Relaxed surfaces of LiCuO2 (C2/c)

Miller indices refer to the conventional cell with roughly a = 20.1 Å, b = 7.7 Å, c = 6.2 Å, beta = 115.6°. A slab's termination, or an adsorbate's site, needn't be the most stable one. Unless it was free, the lattice is the bulk crystal's, which may come from another functional.

A (130) slab (60 Cu, 60 Li and 120 O atoms), relaxed in r2SCAN+U with the first 91 atoms held:
240
Lattice="6.2566 0 0 -0.5111 27.4289 0 0 0 27.6208" pbc="T T F"
Cu 2.672 17.781 11.425
O 1.451 2.507 11.511
Cu 5.589 4.077 11.481
O 4.66 16.046 11.479
O 1.442 16.449 11.566
Li 0 1.085 11.837
Li 3.128 1.085 11.837
O 4.58 2.541 11.754
Cu -0.256 14.8 11.837
Li 2.873 14.8 11.837
O 1.166 27.059 11.92
O 4.304 13.151 12.108
Cu 3.073 11.819 12.249
O 1.086 13.553 12.195
Cu 0.156 25.522 12.193
O 4.294 27.093 12.163
O 1.769 10.516 12.335
Li 0.045 11.781 12.294
O 5.26 24.095 12.321
Cu 3.284 25.542 12.328
O 5.19 10.091 12.395
Li 0.073 22.446 12.641
O 2.132 24.135 12.603
Cu 3.885 8.815 12.676
Li 0.657 8.864 12.708
O 1.606 21.128 12.795
Li 3.201 22.462 12.755
O 2.655 7.497 12.911
O 4.735 21.153 12.975
O 2.299 4.541 13.114
Cu 0.958 5.838 13.11
Li 4.086 5.838 13.11
O 5.873 7.135 13.107
Cu 0.702 19.552 13.11
Cu 3.83 19.552 13.11
O 2.926 17.951 13.246
O 5.517 4.179 13.31
O -0.202 17.977 13.426
Li 1.258 2.812 13.513
Cu 4.287 2.86 13.545
Li 4.459 16.642 13.466
O 5.529 14.97 13.618
Li 1.331 16.658 13.58
O 2.982 1.585 13.825
O 0.147 1.16 13.886
Cu 4.376 13.563 13.892
O 2.4 15.01 13.899
Li 1.359 27.323 13.927
Cu 1.248 13.582 14.028
O 0.318 25.551 14.026
Cu 4.587 27.285 13.972
O 3.367 12.011 14.058
O 3.357 25.954 14.113
O 0.238 12.046 14.301
Li 1.915 10.59 14.384
Li 5.043 10.59 14.384
Cu 1.66 24.305 14.384
Li 4.788 24.305 14.384
O 3.592 9.134 14.466
Cu 2.582 7.598 14.74
O 0.464 9.169 14.71
O -0.038 22.656 14.654
O 3.001 23.058 14.741
Li 1.96 21.286 14.84
Cu 4.989 21.324 14.796
O 1.43 6.171 14.868
Cu 5.711 7.618 14.875
O 0.849 19.596 14.942
O 3.684 20.021 14.881
O 4.558 6.211 15.15
Li 2.499 4.522 15.188
Cu 5.8 18.32 15.222
O 4.033 3.203 15.341
Li 5.628 4.538 15.302
Li 2.573 18.369 15.255
O 0.904 3.229 15.521
O 4.57 17.002 15.458
Cu 0 1.628 15.657
Cu 3.128 1.628 15.657
O 4.214 14.046 15.661
Li -0.256 15.343 15.657
Cu 2.873 15.343 15.657
O 1.531 16.639 15.653
O 5.352 0.027 15.792
O 1.176 13.683 15.856
O 2.224 0.053 15.973
Li 0.118 26.147 16.012
Li 3.173 12.316 16.059
Cu -0.055 12.365 16.091
Li 3.246 26.163 16.126
O 1.187 24.474 16.164
O 0.405 7.949 7.064
Cu 5.634 6.54 7.319
O 4.607 5.108 7.501
O 4.303 1.776 7.716
Li 2.719 2.869 7.754
Li 5.512 3.407 7.807
O 4.69 26.659 7.846
Cu 6.109 0.766 7.927
O 0.868 2.268 7.866
O 4.219 13.032 8.091
Li -0.106 13.924 8.128
O 1.451 15.289 8.073
Cu 3.562 0.185 8.179
O 1.27 12.516 8.248
Cu 2.781 14.057 8.222
Li 3.155 11.414 8.375
Li 5.769 25.106 8.379
O 1.825 26.28 8.385
Cu 0.16 11.133 8.521
O 1.771 22.912 8.614
Li 2.826 24.651 8.612
O 1.88 9.784 8.7
O 4.997 9.955 8.742
O 4.43 23.53 8.725
Cu 0.858 8.242 8.812
Cu 3.361 21.948 8.804
Li 3.711 8.379 8.852
O 4.952 20.938 8.873
Cu 0.258 21.899 8.92
O 2.847 6.625 8.981
O 6.108 6.754 9.036
O 2.207 20.449 9.186
Cu 4.069 5.313 9.291
Li 3.972 19.063 9.276
Li 1.262 5.443 9.409
O 5.396 17.653 9.381
Li 0.87 18.701 9.388
O 2.329 3.712 9.51
O 2.483 17.463 9.591
Cu 1.137 2.339 9.702
O 5.374 3.996 9.668
Cu 4.36 16.255 9.657
O 2.938 0.817 9.805
O 6.157 0.96 9.846
Li 4.457 2.179 9.81
O 3.4 14.71 9.806
Cu 1.313 15.98 9.759
Li 4.481 13.029 10.059
O 0.137 14.615 10.059
Cu 1.393 26.76 10.109
Li 1.236 12.928 10.226
Li 4.729 26.662 10.247
O 5.918 11.665 10.276
O 0.156 25.441 10.324
O 2.809 11.679 10.44
Cu 1.889 10.095 10.541
Cu 4.766 23.768 10.548
O 3.445 25.074 10.548
O 1.069 8.454 10.644
Cu 5.041 10.074 10.564
O -0.1 22.561 10.602
Li 1.78 23.563 10.677
Li 2.631 7.161 10.89
O 4.156 8.483 10.865
O 3.143 22.103 10.946
Li 5.702 7.187 11.034
Cu 1.938 20.775 11.005
Li 4.889 20.912 10.962
O 3.618 5.452 11.088
O 0.627 19.478 11.249
Cu 2.471 4.049 11.34
O 3.973 19.099 11.339
O 0.49 5.507 11.352
Li 5.653 17.892 11.365
O 2.058 10.706 16.449
O 4.932 11.05 16.408
Cu 0.765 9.39 16.535
Li 3.792 9.385 16.54
Cu 0.012 23.069 16.466
O 4.372 24.419 16.466
O 2.693 7.651 16.559
O 5.201 21.52 16.633
Cu 3.119 23.077 16.566
O 5.806 8.026 16.679
O 1.795 21.801 16.75
Cu 4.015 6.418 16.934
Li 0.865 6.507 16.864
Li 0.522 20.242 16.926
O 5.562 18.636 17.041
Li 4.007 19.92 16.969
O 2.577 4.522 17.179
O 2.668 18.47 17.219
Cu 1.171 3.376 17.32
O 5.384 5.217 17.289
Cu 4.486 17.109 17.295
O 6.058 2.121 17.415
Li 4.353 3.427 17.409
O 3.363 15.641 17.423
Cu 1.425 17.122 17.417
O 3.281 1.692 17.515
Li 4.387 13.977 17.602
O 0.239 15.775 17.646
Li 4.819 0.378 17.651
Cu 2.028 0.401 17.796
O 5.939 12.72 17.889
Li 1.239 14.07 17.894
O 2.821 12.815 18.006
O 0.423 26.418 18.001
O 3.428 26.116 18.08
Cu 5.133 11.103 18.249
Cu 1.998 11.191 18.214
O -0.146 23.556 18.237
Li 1.703 24.794 18.155
Cu 4.746 24.87 18.23
O 1.061 9.59 18.362
O 3.144 23.082 18.399
O 4.305 9.481 18.635
Cu 2.102 21.634 18.647
Li 4.859 22.006 18.622
O 3.451 6.58 18.682
Li 5.769 8.126 18.655
Cu 2.171 5.333 18.844
Li 2.531 8.282 18.938
Cu 2.407 19.082 19.025
O 0.913 20.342 19.047
O 1.311 3.742 19.138
Cu 5.666 5.033 19.107
O 4.639 17.092 19.123
Li -0.302 18.637 19.057
O 3.571 20.449 19.051
O 0.598 6.411 19.183
O 1.4 17.601 19.189
Li -0.01 2.38 19.382
Li 2.947 2.588 19.36
O 4.651 3.605 19.412
Cu 5.785 15.633 19.356
O 1.534 0.916 19.532
Li 2.94 16.035 19.493
Cu 0.03 26.821 19.713
Cu 3.073 13.245 19.819
O 0.894 14.528 19.774
O 5.272 25.435 19.899
O 2.156 11.631 20.043
Li 5.886 13.154 20.048
O 5.236 11.297 20.081
O 4.317 14.511 20.074
Cu 3.679 10.296 20.26
Li 0.785 10.265 20.369
O 2.404 9.187 20.64

A (221) slab (48 Cu, 48 Li and 96 O atoms), relaxed in r2SCAN+U with the first 87 atoms held:
192
Lattice="10.7552 0 0 2.283 14.5227 0 0 0 26.4581" pbc="T T F"
O 2.961 4.015 10.994
O 4.121 1.694 11.15
O 5.701 8.85 11.143
Li 6.26 12.566 11.248
Cu 6.443 2.94 11.273
Cu 5.039 5.278 11.281
O 7.138 6.876 11.274
Li 7.667 10.266 11.306
O 9.374 11.556 11.319
O 8.008 13.594 11.263
Cu 2.563 0.688 11.352
Cu 7.94 0.688 11.352
O 10.156 2.305 11.44
O 8.79 4.343 11.385
Li 10.496 5.633 11.397
Li 3.704 7.949 11.352
Li 9.082 7.949 11.352
O 11.026 9.023 11.43
Cu 2.37 10.621 11.423
Cu 11.721 12.959 11.43
Li 1.148 3.333 11.456
O 1.708 7.049 11.56
O 3.287 14.205 11.554
O 4.448 11.884 11.709
O 6.923 1.676 12.53
O 5.796 4.128 12.49
Li 5.199 0.608 12.563
O 4.326 6.344 12.6
Cu 6.253 7.856 12.581
O 11.116 14.23 12.624
Li 7.769 5.534 12.666
O 3.28 9.651 12.694
O 12.2 11.665 12.651
Cu 8.839 12.712 12.656
Li 10.637 0.836 12.836
Li 3.826 3.185 12.751
Cu 9.203 3.185 12.751
Cu 11.85 8.181 12.846
Cu 4.967 10.446 12.751
Li 10.345 10.446 12.751
O 6.654 11.242 12.808
O 3.325 0.026 12.902
Li 2.452 5.762 12.938
O 9.573 6.663 12.877
O 8.489 9.228 12.851
Cu 3.681 13.037 12.921
O 1.855 2.242 13.012
O 11.484 4.694 12.972
O 5.487 9.008 13.792
O 6.647 6.688 13.948
O 8.227 13.843 13.941
Li 6.503 3.037 14.046
Li 7.91 0.737 14.104
O 9.616 2.027 14.117
O 8.251 4.066 14.061
Cu 5.088 5.682 14.15
Cu 10.466 5.682 14.15
Cu 8.969 7.934 14.071
Cu 7.565 10.272 14.079
O 9.664 11.869 14.071
Li 6.23 12.943 14.15
Li 11.608 12.943 14.15
Cu 2.612 1.092 14.22
Cu 1.208 3.43 14.228
O 1.926 7.298 14.238
O 11.316 9.337 14.182
Li 2.267 10.627 14.195
O 2.796 14.017 14.228
Li 3.674 8.327 14.253
O 3.53 4.676 14.352
O 4.233 12.043 14.358
O 4.69 2.356 14.507
O 9.448 6.67 15.328
O 8.322 9.121 15.288
O 1.688 2.136 15.449
O 11.359 4.701 15.422
Li 7.724 5.602 15.361
O 6.852 11.338 15.398
Cu 8.778 12.849 15.379
O 3.523 0.122 15.492
Cu 5.21 0.917 15.549
Li 10.587 0.917 15.549
Cu 9.082 3.183 15.454
Li 6.351 8.179 15.549
Cu 11.729 8.179 15.549
Li 10.295 10.527 15.464
O 6.896 1.713 15.606
Li 5.294 9.77 7.137
O 6.677 11.196 7.203
O 8.373 9.051 7.32
O 6.21 13.643 7.446
O 9.931 6.799 7.47
Cu 7.048 7.644 7.532
Li 11.544 7.776 7.476
Li 9.931 10.197 7.623
O 3.925 10.833 7.744
Cu 5.117 12.214 7.767
Cu 7.761 12.695 7.794
O 3.182 3.955 8.422
O 5.385 8.468 8.436
O 9.451 11.835 8.395
O 4.176 1.581 8.531
Cu 2.375 10.22 8.502
O 4.006 13.424 8.501
Cu 2.957 0.266 8.575
Li 7.245 4.421 8.596
Cu 10.663 5.593 8.625
O 6.613 6.208 8.616
O 11.452 9.34 8.584
Cu 7.487 10.197 8.563
Li 1.167 2.869 8.666
O 9.117 4.522 8.721
Li 4.783 5.097 8.676
Cu 9.176 7.97 8.651
O 8.532 14.008 8.725
Li 8.494 1.159 8.844
O 10.12 2.103 8.822
O 1.622 6.747 8.826
Li 3.657 7.811 8.938
Li 11.192 12.697 8.894
O 1.887 1.212 9.705
Li 5.44 0.835 9.779
Cu 3.66 2.839 9.751
O 0.769 4.527 9.837
O 8.548 9.288 9.775
Li 5.016 10.109 9.833
O 6.644 11.215 9.791
Cu 2.406 5.378 9.898
Cu 6.185 7.573 9.865
Cu 9.523 3.298 10.02
O 5.882 4.156 10.031
O 4.041 6.269 10.014
O 9.752 6.957 10.016
Cu 8.885 12.719 9.961
Li 10.737 0.822 10.135
O 7.147 1.731 10.068
Li 8.229 5.783 10.112
Cu 11.756 8.016 10.079
O 3.123 9.508 10.124
Li 10.286 10.283 10.149
O 11.245 14.204 10.136
O 12.375 11.797 10.155
Li 3.437 12.773 10.189
O 5.909 4.868 15.503
Li 2.421 5.818 15.57
O 12.102 11.728 15.62
O 10.934 14.209 15.628
Cu 3.986 3.515 15.747
Li 4.994 10.848 15.664
Cu 3.699 13.206 15.688
O 3.381 9.767 15.756
O 4.216 7.197 15.935
O 7.984 13.974 16.556
Li 0.643 3.202 16.672
O 8.832 4.511 16.702
O 9.163 11.612 16.684
Li 6.223 13.203 16.749
O 3.271 14.495 16.82
Cu 7.825 0.737 16.923
Li 2.62 1.127 16.881
O 9.764 2.271 16.86
Cu 7.624 10.668 16.932
Cu 2.257 10.82 16.894
Cu 11.53 13.001 16.863
O 4.239 2.279 17.044
O 3.383 4.765 16.965
Li 9.975 6 17.032
O 1.103 6.882 16.969
Li 9.402 8.404 17.028
O 11.091 9.19 16.969
O 4.63 12.26 16.956
Cu 4.888 5.883 17.076
Cu 3.766 8.52 17.084
O 6.425 6.961 17.235
O 6.113 9.654 17.386
Li 5.764 2.888 18.002
Cu 8.565 3.193 17.965
Cu 1.664 8.313 17.981
Cu 7.29 8.36 18.036
Li 2.404 5.785 18.084
Li 10.201 10.864 18.133
O 11.966 11.714 18.061
O 10.975 14.179 18.07
O 2.947 9.767 18.223
Li 4.681 10.896 18.21
O 7.384 1.846 18.303
O 5.701 4.811 18.287
Cu 7.274 5.715 18.283
O 8.595 7.051 18.277
O 8.443 9.746 18.28
O 3.188 7.401 18.462
O 8.002 4.351 19.187

A (13-1) slab (60 Cu, 60 Li and 120 O atoms), relaxed in r2SCAN+U with the first 88 atoms held:
240
Lattice="12.7907 0 0 -1.5285 14.3808 0 0 0 26.9362" pbc="T T F"
Li 9.649 7.84 11.202
O 1.561 7.212 11.338
O 6.218 4.864 11.4
O 2.247 0.352 11.508
O 10.448 2.595 11.507
O 10.178 9.718 11.601
O -1.194 12.534 11.57
O 7.646 8.007 11.738
O 3.354 9.734 11.709
O 7.3 14.318 11.668
O 12.098 5.317 11.822
O 4.917 12.525 11.755
O 3.827 3.043 11.968
Cu 9.865 12.098 12.083
Li 0.329 0.27 12.247
Li 6.724 0.27 12.247
Cu 8.722 2.528 12.159
Li 4.305 4.961 12.21
Li -0.435 7.461 12.247
Cu 5.96 7.461 12.247
Cu 1.57 9.713 12.18
Cu 10.351 5.209 12.313
Li 7.615 9.961 12.283
Cu 3.198 12.394 12.334
Cu 2.055 2.823 12.41
O 8.093 11.878 12.526
O 7.003 2.396 12.739
O -0.178 9.604 12.672
O 4.62 0.603 12.826
O 8.566 5.187 12.784
O 4.275 6.914 12.756
O 0.323 2.387 12.923
O 1.742 5.204 12.893
O 11.201 0.188 12.985
O 1.472 12.326 12.987
O 5.702 10.057 13.094
O 10.359 7.709 13.156
Li 2.271 7.081 13.292
Cu 4.726 2.363 13.435
Li 11.121 2.363 13.435
Li 6.703 4.709 13.419
Cu 3.961 9.554 13.435
Cu 10.357 9.554 13.435
Li -0.473 11.912 13.368
Cu 7.908 14.159 13.398
Li 2.749 0.018 13.451
Cu 0.015 4.948 13.472
Li 8.396 7.195 13.501
Li 5.651 12.026 13.578
O 10.355 11.398 13.714
O 2.221 9.05 13.776
O 9.128 2.339 13.946
O 11.041 4.538 13.884
O 6.451 6.781 13.883
O 4.832 4.124 14.044
O 6.181 13.904 13.977
O 2.448 2.33 14.131
O 3.648 12.193 14.113
O -0.643 13.92 14.085
O 8.101 9.503 14.198
O -0.17 7.229 14.344
Cu 7.396 1.903 14.459
Cu 4.725 6.714 14.535
Li 2.727 4.456 14.623
Li 9.122 4.456 14.623
Li 0.308 9.147 14.586
Cu 1.963 11.647 14.623
Li 8.358 11.647 14.623
Cu 10.363 13.899 14.556
Cu 0.729 2.199 14.71
Cu 6.353 9.395 14.689
Li 3.618 14.147 14.659
Cu 10.849 7.009 14.786
O 5.625 1.683 14.902
O 8.615 13.79 15.048
O 3.006 6.582 15.114
O 0.277 11.1 15.132
O 0.623 4.789 15.201
O 4.569 9.373 15.16
O 9.116 6.573 15.299
O 10.536 9.39 15.269
O 11.794 2.131 15.363
O 7.204 4.374 15.361
O 6.362 11.895 15.532
O 1.705 14.243 15.47
Li 9.849 1.717 15.744
Li 11.065 11.267 15.668
Cu 5.439 3.964 15.774
O 5.578 11.537 7.072
O 10.094 9.272 7.331
Li 10.152 11.181 7.448
Cu 3.892 11.363 7.667
Li 5.723 13.313 7.7
Cu 8.415 9.164 7.909
O 8.148 11.044 7.929
O 10.966 6.844 8.114
O 2.203 11.371 8.061
O 10.604 12.85 8.072
O 6.703 8.711 8.289
O 9.218 4.072 8.405
O 4.764 6.449 8.422
O 4.005 13.822 8.413
O 0.863 1.919 8.487
Li 9.216 6.084 8.628
Cu 6.435 10.942 8.606
Li 7.394 3.732 8.715
Li 4.773 8.411 8.672
Cu 11.119 8.518 8.659
Li 0.403 11.113 8.72
Li 1.96 13.27 8.69
Li 8.976 13.529 8.653
Cu 5.524 1.238 8.812
Cu 11.936 1.652 8.94
Li 0.792 3.788 8.932
O 2.633 8.045 8.916
O 5.608 2.962 8.971
Cu 3.074 6.23 8.968
O 10.283 0.976 9.123
O 4.653 10.558 9.105
O 11.631 3.52 9.263
O 1.337 5.671 9.269
O 8.827 7.994 9.308
O 11.336 10.246 9.294
O 0.164 12.9 9.292
O 3.347 1.206 9.449
O 7.322 5.654 9.365
Li 11.602 5.774 9.62
Cu 1.004 7.942 9.642
O 6.296 13.339 9.562
Cu 11.204 12.793 9.749
Li 3.724 3.165 9.834
Cu 9.896 3.23 9.803
Cu 5.543 5.493 9.776
Li 8.534 0.828 9.929
Cu 1.585 0.946 9.859
Li 2.718 10.721 9.883
Li 9.105 10.744 9.884
Cu 7.144 8.157 9.965
Cu 4.523 13.075 10.038
O -0.742 7.761 10.069
O 3.83 5.035 10.151
O 12.644 0.542 10.277
O 8.215 2.73 10.394
O 7.077 10.833 10.382
O 9.446 12.596 10.363
O 0.912 10.098 10.488
O 5.738 1.053 10.618
O 2.797 12.621 10.562
O 9.715 5.865 10.732
O 5.425 8.218 10.668
O 1.499 3.552 10.811
Li 6.293 2.931 10.926
Cu -0.884 9.973 11.007
Cu 7.201 12.578 11.029
Li 10.736 0.557 11.058
Cu 3.992 0.788 11.11
Cu 1.543 5.393 11.076
Cu 7.958 5.383 11.061
Li 3.487 7.902 11.061
Li 5.246 10.245 11.081
Li 0.752 12.787 11.11
Li 12.29 3.352 11.234
Li 11.489 4.208 15.838
Li 7.179 6.403 15.763
Cu 0.731 6.536 15.81
Li 2.65 8.83 15.769
Li 4.433 11.208 15.76
Cu -0.034 13.732 15.816
Cu 6.35 13.758 15.806
Cu 8.808 9.134 15.857
Li 3.145 1.842 15.959
O 7.91 1.215 16.095
O 11.01 13.244 16.13
O 2.485 10.894 16.217
O 3.702 3.702 16.279
O 5.14 6.469 16.31
O 7.019 8.769 16.295
O 9.604 3.685 16.352
O 1.213 1.996 16.496
O 11.261 6.537 16.513
O 0.813 8.291 16.473
O 8.664 11.334 16.696
O 4.056 14.115 16.721
Cu 3.391 6.07 16.84
Cu 7.871 3.659 16.926
Li 5.113 8.312 16.879
Li 11.596 8.447 16.902
Cu 0.755 10.922 16.883
Li 9.148 13.147 16.89
Li 5.686 1.62 17.027
Li 0.926 3.98 17.004
Cu 12.317 1.542 17.059
Cu 9.543 6.424 17.103
Cu 2.357 13.68 17.102
Cu 6.918 11.278 17.218
O 1.618 5.838 17.268
O 6.108 3.608 17.442
O -0.936 11.133 17.529
O 9.432 8.921 17.582
O 0.604 13.516 17.579
O 6.435 13.522 17.633
O 10.608 1.332 17.733
O 7.818 6.17 17.744
O 11.98 3.915 17.824
O 3.184 8.518 17.763
O 5.144 11.071 17.928
O 3.744 1.844 17.97
Li 5.923 5.713 18.023
Li 7.595 8.014 18.037
Cu 4.754 12.934 17.954
Li -1.306 13.002 18.026
Li 1.926 1.06 18.128
Cu 10.344 3.299 18.123
Cu 3.871 3.584 18.099
Li 3.121 10.551 18.084
Cu 1.398 8.07 18.236
Cu 9.583 10.71 18.21
Li 11.92 5.791 18.319
Li 8.62 0.936 18.354
O 3.992 5.391 18.444
O 3.048 12.744 18.535
O 0.07 0.623 18.565
O 8.544 3.127 18.593
O 1.187 10.546 18.63
O 9.761 12.581 18.719
O 10.106 6.299 18.87
O 5.589 7.931 18.872
O -0.339 8.105 18.903
O 7.42 10.85 18.941
Cu 8.872 4.957 18.995
Cu 5.998 9.696 19.022
Cu -0.536 9.988 18.963
Li 1.326 12.372 19.039
Cu 11.162 0.137 19.086
Cu 3.844 7.579 19.218
Li 10.508 8.069 19.296
Li 8.002 12.57 19.536
O 10.579 9.961 19.562
O 9.568 0.027 19.75
O 2.177 7.595 19.792

A (130) slab (60 Cu, 60 Li and 120 O atoms), relaxed in r2SCAN+U with the first 87 atoms held:
240
Lattice="6.2566 0 0 -0.5111 27.4289 0 0 0 26.809" pbc="T T F"
O 3.592 8.049 11.108
O -0.038 21.57 11.296
Cu 2.582 6.513 11.381
O 0.464 8.084 11.351
Cu 4.989 20.238 11.437
O 3.001 21.973 11.383
O 1.43 5.085 11.509
Cu 5.711 6.532 11.517
O 3.684 18.935 11.523
Li 1.96 20.201 11.482
O 0.849 18.51 11.584
Li 2.499 3.437 11.829
O 4.558 5.125 11.791
Li 5.628 3.453 11.943
Cu 5.8 17.235 11.864
Li 2.573 17.283 11.896
O 4.033 2.118 11.983
O 4.57 15.916 12.099
O 0.904 2.144 12.163
Cu 0 0.543 12.299
Cu 3.128 0.543 12.299
O 4.214 12.96 12.302
Li -0.256 14.257 12.299
Cu 2.873 14.257 12.299
O 1.531 15.554 12.295
O 4.841 26.371 12.434
O 1.176 12.598 12.498
O 1.713 26.396 12.614
Li 3.173 11.231 12.701
Cu -0.055 11.28 12.733
Li 0.118 25.061 12.654
O 1.187 23.389 12.806
Li 3.246 25.078 12.768
O 4.897 10.004 13.014
Li 3.786 8.314 13.115
O 2.062 9.579 13.074
Cu 0.035 21.982 13.08
O 4.316 23.429 13.088
O 2.744 6.542 13.214
Cu 0.757 8.276 13.16
O 5.282 20.431 13.246
Cu 3.163 22.001 13.216
O 5.783 6.944 13.301
O 2.153 20.465 13.489
Li 0.958 5.295 13.572
Cu 4.086 5.295 13.572
Li 0.702 19.01 13.572
Li 3.83 19.01 13.572
O 5.507 17.554 13.655
O 2.389 3.646 13.843
O 5.427 4.049 13.929
Cu 4.498 16.018 13.928
O 2.379 17.588 13.898
Cu 1.158 2.314 13.984
Li 4.386 2.276 14.028
O 3.275 0.586 14.13
O 6.11 1.011 14.07
O 3.345 14.59 14.056
Cu 1.369 16.037 14.063
O 0.217 14.63 14.338
Li 4.414 12.941 14.376
Cu 1.459 26.74 14.411
Li 4.488 26.788 14.443
O 5.948 11.623 14.529
Li 1.286 12.958 14.49
O 0.228 25.421 14.646
O 2.819 11.648 14.71
Cu 1.915 10.047 14.845
Cu 5.043 10.047 14.845
O -0.127 22.465 14.849
Li 1.66 23.762 14.845
Cu 4.788 23.762 14.845
O 3.446 25.059 14.841
O 1.011 8.447 14.981
O 3.091 22.103 15.044
Li 2.544 7.137 15.2
O 4.139 8.472 15.161
Li 5.088 20.736 15.247
Li 5.672 7.153 15.314
Cu 1.86 20.784 15.28
O 3.614 5.465 15.352
Cu 2.461 4.058 15.627
O 0.485 5.505 15.634
O 3.977 19.084 15.62
O 0.555 19.509 15.56
Cu 2.672 17.781 15.706
Li 5.701 17.818 15.662
O 3.141 10.316 7.023
Cu 4.299 8.851 7.245
Cu 1.893 8.962 7.245
O 3.39 23.711 7.24
O 1.012 7.465 7.285
O -0.115 21.439 7.285
Li 1.817 22.347 7.329
Cu 4.729 22.502 7.412
O 3.207 20.959 7.459
Li 5.869 6.144 7.619
Li 2.445 6.207 7.617
O 4.211 7.056 7.582
Li 4.945 19.917 7.574
Cu 2.154 19.546 7.726
O 4.085 3.836 7.795
O 0.528 4.447 7.929
O 0.892 18.192 7.9
O 3.713 18.19 7.88
Cu 5.695 2.912 8.006
Li -0.239 16.447 8.043
O 1.028 1.892 8.058
Cu 2.59 2.848 8.09
Cu 2.523 16.765 8.085
O 4.739 14.992 8.163
O 1.447 15.367 8.219
O 4.564 1.407 8.381
Li 0.163 0.058 8.456
Li 2.838 13.904 8.486
Cu -0.216 13.865 8.57
O 1.073 26.064 8.582
Li 2.806 27.128 8.577
Cu 3.093 10.795 8.83
O 4.432 12.035 8.759
O 1.074 12.575 8.822
O 4.433 25.857 8.764
O 1.618 9.661 8.924
Cu 3.237 24.394 8.922
Cu 0.036 24.672 8.878
O 5.127 8.998 9.001
Li -0.071 10.848 8.952
O 5.327 23.126 9.019
O 2.04 23.046 9.238
Cu 3.976 7.588 9.349
Li 0.541 7.892 9.266
Li 0.141 21.437 9.259
Li 3.147 21.351 9.436
O 1.554 20.074 9.471
O 2.728 6.298 9.568
O 4.737 20.062 9.621
Li 4.202 4.657 9.718
Cu 0.929 4.758 9.726
O 5.876 6.067 9.743
Cu 0.739 18.452 9.748
Cu 3.822 18.478 9.743
O 2.281 3.506 9.785
O 2.991 16.849 9.926
Li 1.018 1.914 10.142
O 5.531 3.081 10.116
Li 4.478 15.572 10.058
O -0.183 16.897 10.064
Cu 4.323 1.762 10.194
Li 1.377 15.573 10.225
O 5.505 13.906 10.334
O 3.046 0.45 10.447
O 0.138 0.082 10.527
Cu 4.378 12.484 10.53
O 2.417 13.934 10.543
Cu 4.601 26.177 10.599
Li 1.314 26.325 10.563
O 3.29 10.999 10.651
Cu 1.264 12.511 10.658
O 0.375 24.495 10.72
O 3.376 24.84 10.716
O 0.213 10.987 10.928
Li 1.922 9.507 11.011
Li 5.042 9.482 11.013
Cu 1.662 23.228 11.028
Li 4.749 23.23 11.056
O 1.442 2.516 15.807
Cu 5.574 4.083 15.78
O 4.62 16.064 15.758
O 1.431 16.457 15.858
Li 0.002 1.055 16.117
Li 2.985 1.269 16.131
O 4.572 2.548 16.07
Li 3.013 14.709 16.117
Cu 5.928 14.817 16.125
O 4.308 13.107 16.222
O 1.205 27.061 16.207
O 1.058 13.638 16.425
O 4.584 26.833 16.425
Cu 3.084 11.835 16.519
Li -0.162 11.936 16.514
Cu 0.122 25.551 16.484
O 1.78 10.517 16.649
O 5.254 24.08 16.601
Cu 3.282 25.561 16.599
O 5.182 10.106 16.707
O 2.102 24.191 16.808
Cu 3.874 8.809 16.949
Li 0.067 22.459 16.893
O 2.644 7.509 17.015
Li 0.87 8.706 16.967
O 1.612 21.131 17.075
Li 3.16 22.504 17.069
O 4.72 21.21 17.196
Li 3.951 6.001 17.266
O 5.899 7.067 17.342
O 2.298 4.513 17.413
Cu 1.005 5.832 17.408
Cu 0.741 19.541 17.408
Cu 3.872 19.581 17.382
O 2.913 18.004 17.528
O 5.604 4.198 17.621
Li 0.935 2.849 17.714
Li 1.002 16.448 17.745
O -0.147 17.959 17.755
Cu 4.392 2.867 17.946
O 5.567 15.063 17.936
Cu 4.786 0.15 18.147
O 6.225 1.19 18.117
Li 4.271 16.556 18.114
O 3.342 1.379 18.2
Cu 1.363 13.482 18.232
O 2.85 14.565 18.234
Cu 4.463 13.584 18.306
O 0.299 25.528 18.326
O 3.171 26.131 18.335
Li 1.333 27.294 18.262
O 3.296 12.045 18.366
Li 4.852 10.853 18.523
O -0.21 12.564 18.54
Li 2.115 10.312 18.604
Cu 1.56 24.206 18.581
Li 4.917 24.34 18.627
O 3.672 9.11 18.789
Cu 5.587 7.732 19.036
Cu 4.971 21.546 19.01
O -0.05 22.811 18.976
O 2.869 23.059 18.966
Cu 2.486 7.625 19.149
O 0.916 8.689 19.099
Li 1.563 21.602 19.098
O 1.373 6.116 19.225
O 0.807 19.712 19.246
O 3.965 20.015 19.219
Li 2.782 4.804 19.34
O 4.112 6.627 19.31
Li 5.374 4.995 19.419
Cu 5.532 18.666 19.424
Li 2.637 18.616 19.492
O 4.148 3.58 19.568
O 4.275 17.539 19.796
